Relaxed crystal structures

GeSb3Se6 (R3), relaxed in vdW-DF3-opt2:
{"group": "R3", "cell": {"a": 7.013, "c": 19.63}, "sites": [["Ge", "3a", 0, 0, 0], ["Sb", "3a", 0, 0, 0.1881], ["Sb", "3a", 0, 0, 0.5122], ["Sb", "3a", 0, 0, 0.699], ["Se", "9b", 0.0133, 0.3579, 0.2725], ["Se", "9b", 0.016, 0.6371, 0.7638]]}

Na2Al2GeSb (P4mm), relaxed in vdW-DF3-opt2:
{"group": "P4mm", "cell": {"a": 4.402, "c": 7.385}, "sites": [["Al", "2c", 0.5, 0, 0], ["Ge", "1a", 0, 0, 0.1945], ["Sb", "1b", 0.5, 0.5, 0.7583], ["Na", "1a", 0, 0, 0.6161], ["Na", "1b", 0.5, 0.5, 0.3314]]}

GeTa2SbS4 (P-3m1), relaxed in vdW-DF3-opt2:
{"group": "P-3m1", "cell": {"a": 3.294, "c": 17.122}, "sites": [["Ge", "1a", 0, 0, 0], ["Sb", "1b", 0, 0, 0.5], ["S", "2c", 0, 0, 0.1552], ["S", "2c", 0, 0, 0.3385], ["Ta", "2d", "1/3", "2/3", 0.2472]]}

Li2Ba2GeSbS2 (P-4m2), relaxed in vdW-DF3-opt2:
{"group": "P-4m2", "cell": {"a": 4.116, "c": 11.449}, "sites": [["Ge", "1a", 0, 0, 0], ["Sb", "1b", 0.5, 0.5, 0], ["Li", "1c", 0.5, 0.5, 0.5], ["Li", "1d", 0, 0, 0.5], ["Ba", "2g", 0, 0.5, 0.2471], ["S", "2g", 0, 0.5, 0.6184]]}

Li6GeSbS2 (I4/mmm), relaxed in vdW-DF3-opt2:
{"group": "I4/mmm", "cell": {"a": 4.08, "c": 20.297}, "sites": [["Ge", "2a", 0, 0, 0], ["Sb", "2b", 0, 0, 0.5], ["Li", "8g", 0, 0.5, 0.1069], ["Li", "4d", 0, 0.5, 0.25], ["S", "4e", 0, 0, 0.1812]]}

Li6GeSbSe2 (I4/mmm), relaxed in vdW-DF3-opt2:
{"group": "I4/mmm", "cell": {"a": 4.189, "c": 20.923}, "sites": [["Ge", "2a", 0, 0, 0], ["Sb", "2b", 0, 0, 0.5], ["Li", "8g", 0, 0.5, 0.1023], ["Li", "4d", 0, 0.5, 0.25], ["Se", "4e", 0, 0, 0.1784]]}

Na4Li2GeSbS2 (I4/mmm), relaxed in vdW-DF3-opt2:
{"group": "I4/mmm", "cell": {"a": 4.343, "c": 21.973}, "sites": [["Ge", "2a", 0, 0, 0], ["Sb", "2b", 0, 0, 0.5], ["Na", "8g", 0, 0.5, 0.1094], ["Li", "4d", 0, 0.5, 0.25], ["S", "4e", 0, 0, 0.1906]]}

Na2Li4GeSbS2 (I-4m2), relaxed in vdW-DF3-opt2:
{"group": "I-4m2", "cell": {"a": 4.223, "c": 21.263}, "sites": [["Ge", "2a", 0, 0, 0], ["Sb", "2b", 0, 0, 0.5], ["Na", "4f", 0, 0.5, 0.1085], ["Li", "4f", 0, 0.5, 0.8919], ["Li", "2c", 0, 0.5, 0.25], ["Li", "2d", 0, 0.5, 0.75], ["S", "4e", 0, 0, 0.1867]]}

Na4Cu2GeSbS2 (I4/mmm), relaxed in vdW-DF3-opt2:
{"group": "I4/mmm", "cell": {"a": 4.299, "c": 21.523}, "sites": [["Ge", "2a", 0, 0, 0], ["Sb", "2b", 0, 0, 0.5], ["Na", "8g", 0, 0.5, 0.1105], ["Cu", "4d", 0, 0.5, 0.25], ["S", "4e", 0, 0, 0.195]]}

Na4Li2GeSbS2 (I4/mmm), relaxed in r2SCAN:
{"group": "I4/mmm", "cell": {"a": 4.324, "c": 22.1}, "sites": [["Ge", "2a", 0, 0, 0], ["Sb", "2b", 0, 0, 0.5], ["Na", "8g", 0, 0.5, 0.1094], ["Li", "4d", 0, 0.5, 0.25], ["S", "4e", 0, 0, 0.1901]]}

Li6GeSbSeS (I4mm), relaxed in vdW-DF3-opt2:
{"group": "I4mm", "cell": {"a": 4.126, "c": 20.668}, "sites": [["Ge", "2a", 0, 0, 0], ["Sb", "2a", 0, 0, 0.501], ["Li", "4b", 0, 0.5, 0.1054], ["Li", "4b", 0, 0.5, 0.2454], ["Li", "4b", 0, 0.5, 0.396], ["S", "2a", 0, 0, 0.1781], ["Se", "2a", 0, 0, 0.8186]]}

Na4Li2GeSbS2 (P1), relaxed in vdW-DF3-opt2:
{"group": "P1", "cell": {"a": 6.318, "b": 7.482, "c": 10.823, "alpha": 88.41, "beta": 89.51, "gamma": 64.64}, "sites": [["Na", "1a", 0, 0, 0], ["Na", "1a", 0.0617, 0.9116, 0.4006], ["Na", "1a", 0.1568, 0.3539, 0.7342], ["Na", "1a", 0.3505, 0.3755, 0.043], ["Na", "1a", 0.4914, 0.0084, 0.535], ["Na", "1a", 0.5776, 0.8745, 0.1518], ["Na", "1a", 0.6578, 0.3382, 0.7863], ["Na", "1a", 0.8356, 0.4015, 0.4863], ["Li", "1a", 0.3087, 0.6959, 0.6463], ["Li", "1a", 0.3754, 0.8846, 0.7993], ["Li", "1a", 0.813, 0.6757, 0.9041], ["Li", "1a", 0.8706, 0.8822, 0.7461], ["Ge", "1a", 0.2157, 0.2232, 0.2813], ["Ge", "1a", 0.6362, 0.2193, 0.2783], ["Sb", "1a", 0.313, 0.4556, 0.4457], ["Sb", "1a", 0.834, 0.4176, 0.1269], ["S", "1a", 0.0545, 0.0561, 0.6405], ["S", "1a", 0.2099, 0.6514, 0.8664], ["S", "1a", 0.5654, 0.0377, 0.9111], ["S", "1a", 0.706, 0.6606, 0.6767]]}

Na4Li2GeSbS2 (P42/mcm), relaxed in vdW-DF3-opt2:
{"group": "P4_2/mcm", "cell": {"a": 6.15, "c": 22.047}, "sites": [["Sb", "4i", 0.2341, 0.2341, 0], ["Ge", "4j", 0.2333, 0.2333, 0.5], ["Na", "4g", 0, 0, 0.1134], ["Na", "4h", 0.5, 0.5, 0.1057], ["Na", "8k", 0, 0.5, 0.1101], ["Li", "2b", 0, 0, 0.25], ["Li", "2d", 0.5, 0.5, 0.25], ["Li", "4e", 0, 0.5, 0.25], ["S", "8o", 0.2515, 0.2515, 0.1908]]}

Na4Li2GeSbS2 (Pm), relaxed in vdW-DF3-opt2:
{"group": "Pm", "cell": {"a": 6.86, "b": 3.968, "c": 8.278, "beta": 103.91}, "sites": [["Na", "1a", 0, 0, 0], ["Na", "1a", 0.4512, 0, 0.1458], ["Na", "1b", 0.4568, 0.5, 0.5103], ["Na", "1b", 0.9169, 0.5, 0.657], ["Li", "1a", 0.3141, 0, 0.7638], ["Li", "1b", 0.6016, 0.5, 0.8893], ["Ge", "1a", 0.0902, 0, 0.3963], ["Sb", "1b", 0.8443, 0.5, 0.2665], ["S", "1a", 0.6587, 0, 0.7422], ["S", "1b", 0.2578, 0.5, 0.912]]}
